Relaxed structures: Fdd2 PtF4(010) on P-1 HfZrO4(110) [baddeleyite (110)]

3 cells of PtF4(010) on 2 of HfZrO4(110), with [10-1] along [001]; the film is strained by +2.6% and −2.5% in the plane and +0.5% along its normal. The learned potential PET-MAD placed the film on the substrate, for up to three pairs of terminations. DFT then relaxed up to 6 Å on each side of the interface, with the rest of the substrate held and the rest of the film rigid, and the same atoms of each slab alone.

The interface (96 F, 20 Hf, 80 O, 24 Pt and 20 Zr atoms), relaxed in r2SCAN+rVV10:
240
Lattice="5.2946 0 0 1.6415 14.4732 0 0 0 51.2" pbc="T T F"
O 2.565 4.171 6.534
O 3.386 11.407 6.534
O 5.079 4.26 6.583
O 5.9 11.496 6.583
O 2.279 7.136 6.66
O 3.099 14.373 6.66
O 4.042 0.484 6.863
Zr 3.901 2.577 6.896
O 4.862 7.72 6.863
Zr 4.722 9.813 6.896
Hf 3.81 5.886 7.044
Hf 4.631 13.123 7.044
O 0.282 2.271 8.017
O 1.103 9.508 8.017
Hf 1.251 4.072 8.16
Hf 2.072 11.308 8.16
Zr 0.428 0.232 8.296
Zr 1.248 7.468 8.296
O 2.904 2.699 8.55
O 5.277 5.776 8.618
O 3.725 9.936 8.55
O 6.098 13.013 8.618
O 2.652 5.686 8.731
O 3.473 12.923 8.731
O 1.612 0.665 10.088
O 2.433 7.902 10.088
O 4.253 0.753 10.158
O 1.252 3.63 10.238
O 5.074 7.989 10.158
O 2.072 10.866 10.238
Zr 3.888 6.223 10.4
Zr 4.709 13.46 10.4
Hf 2.961 2.382 10.587
Hf 3.781 9.619 10.587
O 3.889 4.187 10.833
O 4.71 11.424 10.833
O 5.633 5.944 11.555
O 6.454 13.181 11.555
Hf 0.399 0.52 11.867
Hf 1.22 7.757 11.867
Zr 5.626 3.945 12.053
Zr 6.447 11.182 12.053
O 2.972 6.556 12.174
O 3.793 13.792 12.174
O 1.75 2.221 12.318
O 4.397 2.16 12.269
O 5.217 9.397 12.269
O 2.571 9.458 12.318
O 1.611 4.405 13.723
O 2.431 11.642 13.723
O 4.259 4.466 13.772
O 5.08 11.703 13.772
O 0.389 0.071 13.867
O 1.209 7.307 13.867
Zr 3.03 2.681 13.988
Zr 3.851 9.918 13.988
Hf 2.962 6.106 14.175
Hf 3.783 13.343 14.175
O 3.022 0.682 14.486
O 3.843 7.919 14.486
O 4.8 2.428 15.18
O 5.62 9.664 15.18
Hf 5.681 4.24 15.491
Hf 6.501 11.477 15.491
Zr 4.792 0.428 15.678
Zr 5.613 7.665 15.678
O 2.139 3.039 15.798
O 2.959 10.276 15.798
O 1.737 5.941 15.942
O 4.384 5.88 15.894
O 5.204 13.117 15.894
O 2.558 13.178 15.942
O 0.777 0.889 17.347
O 1.598 8.125 17.347
O 3.425 0.95 17.396
O 4.246 8.186 17.396
O 5.67 3.791 17.491
O 6.491 11.027 17.491
Zr 3.017 6.401 17.612
Zr 3.838 13.638 17.612
Hf 2.128 2.589 17.799
Hf 2.949 9.826 17.799
O 3.009 4.402 18.11
O 3.83 11.639 18.11
O 4.758 6.152 18.845
O 5.564 13.398 18.86
Hf 4.853 0.718 19.103
Hf 5.674 7.958 19.129
Zr 4.759 4.129 19.296
Zr 5.58 11.357 19.296
O 2.1 6.715 19.436
O 2.898 13.937 19.398
O 0.906 2.438 19.547
O 3.561 2.359 19.503
O 4.376 9.586 19.51
O 1.727 9.655 19.569
O 1.543 11.859 20.924
O 3.395 4.544 21.047
O 0.722 4.611 20.974
O 4.21 11.807 21.027
O 4.979 0.475 21.14
O 5.692 7.628 21.161
Zr 2.116 2.841 21.274
Zr 2.952 10.103 21.305
O 2.346 0.818 21.529
Hf 2.074 6.272 21.501
Hf 2.927 13.517 21.467
O 3.047 8.068 21.695
Hf 4.831 4.418 22.712
O 4.663 9.845 22.655
Hf 5.645 11.69 22.689
Zr 3.914 0.547 22.832
O 0.879 2.877 22.844
O 3.632 2.661 22.859
Zr 4.667 7.727 22.921
O 1.92 10.425 22.973
O 4.362 13.349 22.987
O 1.608 13.373 23.042
O 3.495 6.02 23.055
O 0.75 6.125 23.088
F 3.317 8.971 24.636
F 5.097 11.675 24.947
F 3.986 0.087 24.987
F 5.556 4.445 24.969
F 4.749 7.044 25.208
F 1.823 2.036 25.296
F 2.206 12.372 25.528
F 2.026 6.98 25.907
F 4.605 2.366 26.141
Pt 5.837 13.023 26.142
Pt 3.523 8.051 26.286
Pt 0.924 3.293 26.367
F 5.107 9.277 26.631
F 2.66 4.413 26.71
F 4.111 13.784 26.956
F 6.689 14.441 27.175
F 2.454 9.389 27.351
F 5.385 4.698 27.559
F 6.036 11.733 27.646
F 1.554 2.126 27.84
F 3.789 6.968 27.936
Pt 6.008 9.819 28.318
Pt 1.29 0.199 28.403
Pt 3.619 5.014 28.387
F 3.55 3.244 29.014
F 5.932 8.07 29.013
F 2.729 12.932 29.088
F 1.933 5.647 29.256
F 4.29 10.458 29.264
F 5.037 1.008 29.446
F 2.385 0.842 29.949
F 4.582 5.636 30.022
F 1.627 10.46 29.974
F 5.417 13.057 29.993
F 0.82 3.375 30.062
F 3.137 8.189 30.078
Pt 4.011 0.215 30.898
Pt 1.028 5.04 30.898
Pt 3.34 9.864 30.898
F 4.16 2.068 31.706
F 2.664 4.626 31.733
F 1.178 6.893 31.706
F 4.976 9.45 31.733
F 3.49 11.717 31.706
F 1.993 14.275 31.733
F 1.501 2.214 32.441
F 3.813 7.038 32.441
F 6.125 11.863 32.441
F 5.311 4.491 32.493
F 2.329 9.315 32.493
F 4.641 14.14 32.493
Pt 5.169 2.627 33.296
Pt 2.187 7.452 33.296
Pt 4.498 12.276 33.296
F 4.85 0.97 34.136
F 3.437 3.283 34.114
F 1.867 5.794 34.136
F 5.749 8.107 34.114
F 4.179 10.618 34.136
F 2.767 12.932 34.114
F 2.182 0.978 34.883
F 0.8 3.296 34.894
F 4.494 5.802 34.883
F 3.112 8.12 34.894
F 1.511 10.626 34.883
F 5.424 12.944 34.894
Pt 2.519 2.627 35.72
Pt 4.831 7.452 35.72
Pt 1.849 12.276 35.72
F 2.669 4.481 36.528
F 4.981 9.305 36.528
F 1.998 14.129 36.528
F 4.155 2.214 36.555
F 1.172 7.038 36.555
F 3.484 11.863 36.555
F 1.508 2.079 37.316
F 5.304 4.626 37.263
F 3.82 6.903 37.316
F 2.322 9.451 37.263
F 6.132 11.727 37.316
F 4.634 14.275 37.263
Pt 1.366 0.215 38.118
Pt 3.678 5.04 38.118
Pt 5.99 9.864 38.118
F 3.47 3.365 38.939
F 5.782 8.19 38.939
F 2.799 13.014 38.939
F 4.948 0.852 38.996
F 1.966 5.676 38.996
F 4.278 10.501 38.996
F 2.291 0.891 39.707
F 4.603 5.715 39.707
F 1.621 10.539 39.707
F 0.829 3.318 39.832
F 3.142 8.143 39.832
F 5.454 12.967 39.832
Pt 3.987 0.212 40.583
Pt 1.004 5.036 40.583
Pt 3.316 9.86 40.583
F 4.049 2.084 41.334
F 1.066 6.909 41.334
F 3.378 11.733 41.334
F 2.592 4.536 41.472
F 4.904 9.36 41.472
F 1.921 14.185 41.472
F 5.203 4.558 42.141
F 2.22 9.382 42.141
F 4.532 14.207 42.141
F 1.28 2.198 42.426
F 3.593 7.022 42.426
F 5.905 11.847 42.426
Pt 4.898 2.756 43.023
Pt 1.915 7.58 43.023
Pt 4.227 12.405 43.023
F 4.456 1.177 43.916
F 1.474 6.002 43.916
F 3.786 10.826 43.916
F 5.58 3.477 44.612
F 2.598 8.302 44.612
F 4.91 13.126 44.612

The strained slab of Fdd2 PtF4(010) alone (96 F and 24 Pt atoms), relaxed in r2SCAN+rVV10:
120
Lattice="5.2946 0 0 1.6415 14.4732 0 0 0 33.6" pbc="T T F"
F 0.63 4.56 7.045
F 2.942 9.385 7.044
F 5.254 14.209 7.044
F 2.049 2.209 7.349
F 4.361 7.034 7.347
F 1.38 11.858 7.348
F 4.753 2.369 8.136
F 1.77 7.195 8.135
F 4.083 12.018 8.136
Pt 1.026 3.347 8.406
Pt 3.338 8.171 8.404
Pt 5.65 12.995 8.405
F 2.741 4.491 8.73
F 5.053 9.316 8.73
F 2.07 14.139 8.732
F 5.381 4.697 9.625
F 2.399 9.52 9.623
F 4.712 14.345 9.625
F 1.485 2.095 9.929
F 3.797 6.921 9.929
F 6.111 11.744 9.928
Pt 1.313 0.175 10.407
Pt 3.623 5 10.406
Pt 5.936 9.824 10.406
F 3.522 3.218 11.033
F 5.836 8.041 11.033
F 2.852 12.866 11.033
F 4.894 0.782 11.264
F 1.911 5.607 11.264
F 4.223 10.429 11.263
F 2.221 0.77 12.062
F 0.766 3.313 12.073
F 4.534 5.593 12.06
F 3.076 8.138 12.073
F 1.552 10.418 12.06
F 5.391 12.961 12.074
Pt 3.965 0.161 12.888
Pt 0.983 4.985 12.888
Pt 3.295 9.809 12.888
F 4.115 2.014 13.696
F 2.618 4.571 13.723
F 1.132 6.838 13.696
F 4.93 9.396 13.723
F 3.444 11.663 13.696
F 1.948 14.22 13.723
F 1.455 2.159 14.431
F 3.767 6.984 14.431
F 6.079 11.808 14.431
F 5.266 4.436 14.484
F 2.283 9.261 14.484
F 4.595 14.085 14.484
Pt 5.123 2.573 15.286
Pt 2.141 7.397 15.286
Pt 4.453 12.222 15.286
F 4.804 0.915 16.126
F 3.392 3.228 16.104
F 1.821 5.74 16.126
F 5.704 8.053 16.104
F 4.133 10.564 16.126
F 2.721 12.877 16.104
F 2.136 0.923 16.873
F 0.755 3.241 16.884
F 4.448 5.747 16.873
F 3.067 8.065 16.884
F 1.466 10.572 16.873
F 5.379 12.89 16.884
Pt 2.474 2.573 17.71
Pt 4.786 7.397 17.71
Pt 1.803 12.222 17.71
F 4.109 2.159 18.545
F 2.624 4.426 18.518
F 1.127 6.984 18.545
F 4.936 9.25 18.518
F 3.439 11.808 18.545
F 1.953 14.075 18.518
F 1.462 2.024 19.306
F 5.259 4.572 19.253
F 3.774 6.849 19.306
F 2.276 9.396 19.253
F 6.086 11.673 19.306
F 4.588 14.221 19.253
Pt 1.32 0.161 20.108
Pt 3.632 4.985 20.108
Pt 5.944 9.809 20.108
F 3.424 3.311 20.929
F 5.736 8.135 20.929
F 2.754 12.96 20.929
F 4.903 0.797 20.987
F 1.92 5.622 20.987
F 4.232 10.446 20.987
F 2.246 0.836 21.698
F 4.558 5.66 21.698
F 1.575 10.485 21.698
F 0.784 3.264 21.822
F 3.096 8.088 21.822
F 5.408 12.912 21.822
Pt 3.941 0.157 22.573
Pt 0.959 4.981 22.573
Pt 3.271 9.806 22.573
F 4.003 2.03 23.324
F 1.02 6.854 23.324
F 3.333 11.678 23.324
F 2.546 4.481 23.462
F 4.858 9.306 23.462
F 1.876 14.13 23.462
F 5.157 4.503 24.131
F 2.175 9.328 24.131
F 4.487 14.152 24.131
F 1.235 2.144 24.416
F 3.547 6.968 24.416
F 5.859 11.792 24.416
Pt 4.852 2.701 25.013
Pt 1.87 7.526 25.013
Pt 4.181 12.35 25.013
F 4.41 1.123 25.906
F 1.428 5.947 25.906
F 3.74 10.771 25.906
F 5.535 3.423 26.602
F 2.552 8.247 26.602
F 4.864 13.071 26.602
